Relaxed structures from a DFT study of dicobalt hexacarbonyl tert-butylacetylene adsorbed on bare AlN(10-10)

They can include metastable forms and reference structures, such as a clean host or a free molecule. Learned potentials proposed many of the starting structures, and made any amorphous part.

A slab (Al88C12Co2H10N88O6), relaxed in r2SCAN+rVV10 with the first 88 atoms held:
206
Lattice="13.624 0 0 -4.8548 12.4616 0 0 0 33" pbc="T T F"
N 3.315 0.979 5
N 9.066 2.111 5
N 1.194 3.244 5
N 6.945 4.377 5
N -0.928 5.51 5
N 4.824 6.643 5
N 10.575 7.776 5
N 2.703 8.909 5
N 8.454 10.042 5
N 0.581 11.175 5
N 6.333 12.307 5
Al 12.464 1.041 5.201
Al 4.592 2.174 5.201
Al 10.343 3.307 5.201
Al 2.47 4.44 5.201
Al 8.222 5.573 5.201
Al 0.349 6.705 5.201
Al 6.101 7.838 5.201
Al -1.772 8.971 5.201
Al 3.979 10.104 5.201
Al -3.893 11.237 5.201
Al 1.858 12.37 5.201
N 0.442 0.414 5.84
Al 9.7 0.579 5.763
N 6.193 1.547 5.84
Al 1.828 1.712 5.763
N 11.944 2.68 5.84
Al 7.579 2.845 5.763
N 4.072 3.813 5.84
Al -0.294 3.978 5.763
N 9.823 4.946 5.84
Al 5.458 5.111 5.763
N 1.95 6.079 5.84
Al -2.415 6.244 5.763
N 7.702 7.212 5.84
Al 3.337 7.377 5.763
N -0.171 8.345 5.84
Al 9.088 8.509 5.763
N 5.581 9.477 5.84
Al 1.215 9.642 5.763
N -2.292 10.61 5.84
Al 6.967 10.775 5.763
N 3.459 11.743 5.84
Al -0.906 11.908 5.763
N 10.11 0.962 7.64
N 2.237 2.095 7.64
N 7.988 3.228 7.64
N 0.116 4.361 7.64
N 5.867 5.494 7.64
N -2.006 6.627 7.64
N 3.746 7.759 7.64
N 9.497 8.892 7.64
N 1.625 10.025 7.64
N 7.376 11.158 7.64
N -0.497 12.291 7.64
Al 5.735 1.119 7.68
Al 11.487 2.252 7.68
Al 3.614 3.384 7.68
Al 9.365 4.517 7.68
Al 1.493 5.65 7.68
Al 7.244 6.783 7.68
Al -0.628 7.916 7.68
Al 5.123 9.049 7.68
Al -2.75 10.182 7.68
Al 3.002 11.315 7.68
Al 8.753 12.447 7.68
N 7.236 0.398 8.535
Al 2.873 0.565 8.512
N 12.988 1.531 8.535
Al 8.625 1.698 8.512
N 5.115 2.664 8.535
Al 0.752 2.831 8.512
N 10.866 3.797 8.535
Al 6.503 3.964 8.512
N 2.994 4.929 8.535
Al -1.369 5.096 8.512
N 8.745 6.062 8.535
Al 4.382 6.229 8.512
N 0.872 7.195 8.535
Al 10.133 7.362 8.512
N 6.624 8.328 8.535
Al 2.261 8.495 8.512
N -1.249 9.461 8.535
Al 8.012 9.628 8.512
N 4.503 10.594 8.535
Al 0.14 10.761 8.512
N -3.37 11.727 8.535
Al 5.891 11.894 8.512
Al 6.8 0.002 10.348
N 3.301 0.96 10.334
Al 12.559 1.127 10.348
N 9.041 2.096 10.323
N 1.179 3.233 10.317
Al 10.437 3.389 10.346
N 6.911 4.365 10.332
Al 2.562 4.515 10.32
N -0.934 5.488 10.313
Al 8.314 5.655 10.344
N 4.806 6.636 10.322
Al 0.43 6.791 10.317
N 10.566 7.758 10.317
Al 6.201 7.927 10.337
N 2.688 8.898 10.322
Al -1.674 9.062 10.343
N 8.44 10.024 10.323
Al 4.07 10.201 10.337
N 0.57 11.149 10.335
N 6.312 12.289 10.322
Al 4.682 2.264 10.351
Al -3.792 11.326 10.352
N 0.417 0.39 11.215
Al 9.674 0.559 11.182
N 6.161 1.534 11.233
Al 1.784 1.684 11.192
N 11.917 2.651 11.209
Al 7.547 2.822 11.185
N 4.036 3.822 11.245
Al -0.338 3.93 11.195
N 9.795 4.918 11.205
Al 5.425 5.112 11.203
N 1.957 6.085 11.194
Al 11.177 6.194 11.17
N 7.679 7.186 11.212
Al 3.339 7.388 11.203
N -0.167 8.308 11.226
Al 9.063 8.478 11.175
N 5.556 9.457 11.201
Al 1.207 9.616 11.223
N -2.305 10.586 11.223
Al 6.943 10.752 11.177
N 3.432 11.729 11.213
Al -0.92 11.873 11.213
Al 1.488 5.646 12.896
N 10.149 0.994 13.019
N 2.27 2.107 12.997
N 8.015 3.252 13.022
N 0.15 4.394 12.968
N 5.849 5.51 13.038
N -2.003 6.646 12.962
N 3.73 7.744 13.03
Al -0.702 7.981 13.014
N 9.509 8.911 13.015
Al 5.141 9.066 13.048
N 7.397 11.187 13.019
Al 0.016 0.049 13.108
Al 5.765 1.139 13.121
Al 11.558 2.309 13.112
Al 3.665 3.337 13.053
Al 9.427 4.542 13.094
Al 7.272 6.804 13.085
N 1.631 9.987 13.051
Al -2.72 10.207 13.101
Al 3.004 11.335 13.069
N -0.46 12.285 13.067
Al 10.036 7.267 13.639
Al 7.907 9.54 13.646
Al 5.793 11.81 13.637
Al 2.779 0.471 13.657
Al 8.547 1.614 13.655
Al 6.427 3.89 13.669
Al -1.415 5.071 13.809
N 8.756 6.072 13.846
N 6.623 8.344 13.823
N 4.508 10.604 13.809
Al 0.075 10.669 13.832
N 7.27 0.415 13.856
N -0.572 1.592 13.863
N 5.138 2.698 13.884
Al 0.737 2.811 13.851
N 10.917 3.841 13.853
Al 4.425 6.278 13.921
Al 2.312 8.505 13.945
N -1.239 9.459 13.866
N -3.355 11.741 13.856
N 2.966 4.957 13.982
N 0.854 7.165 13.957
C 0.532 6.501 15.126
C 2.243 4.769 15.156
O 1.585 3.678 15.293
O -0.591 5.917 15.258
O 4.671 6.55 15.675
O 0.737 10.725 15.742
C 1.505 9.909 16.131
C 3.598 7.002 16.236
C 4.161 9.66 16.23
Co 2.676 8.689 16.348
Co 1.824 6.234 16.421
O 5.105 10.172 16.625
C 0.754 5.193 17.378
C 3.299 7.172 17.65
C 1.941 7.595 17.765
H -0.437 8.911 17.863
O 0.128 4.473 17.998
H 4.024 7.026 18.449
H -0.742 7.249 18.37
C -0.293 8.195 18.675
H 1.566 10.17 18.807
C 1.193 8.029 18.997
C 1.757 9.363 19.515
H -0.829 8.562 19.552
H 2.836 9.301 19.676
H 1.001 6 19.814
C 1.379 6.978 20.107
H 2.431 6.877 20.38
H 1.285 9.617 20.466
H 0.831 7.295 20.997

The free adsorbate (C12Co2H10O6), relaxed in r2SCAN+rVV10:
30
C12Co2H10O6
C 0.573 2.326 0.884
C 0.894 0.824 0.91
C 2.406 0.633 0.721
C 0.467 0.234 2.252
C 0.186 0.167 -0.237
C 0.16 0.136 -1.579
Co -1.662 0.126 -0.908
C -2.589 -0.293 0.556
O -3.183 -0.555 1.496
C -2.634 -0.45 -2.289
O -3.247 -0.809 -3.183
C -2.017 1.832 -1.057
O -2.256 2.943 -1.183
Co -0.003 -1.674 -0.898
C 1.666 -2.192 -0.943
O 2.752 -2.548 -0.997
C -0.591 -2.556 0.534
O -0.972 -3.116 1.454
C -0.582 -2.582 -2.323
O -0.934 -3.151 -3.248
H 1.155 2.837 1.653
H -0.484 2.502 1.087
H 0.819 2.767 -0.084
H 2.734 1.018 -0.246
H 2.943 1.169 1.506
H 2.68 -0.42 0.787
H -0.607 0.342 2.408
H 0.719 -0.826 2.311
H 0.98 0.75 3.066
H 0.627 0.564 -2.452
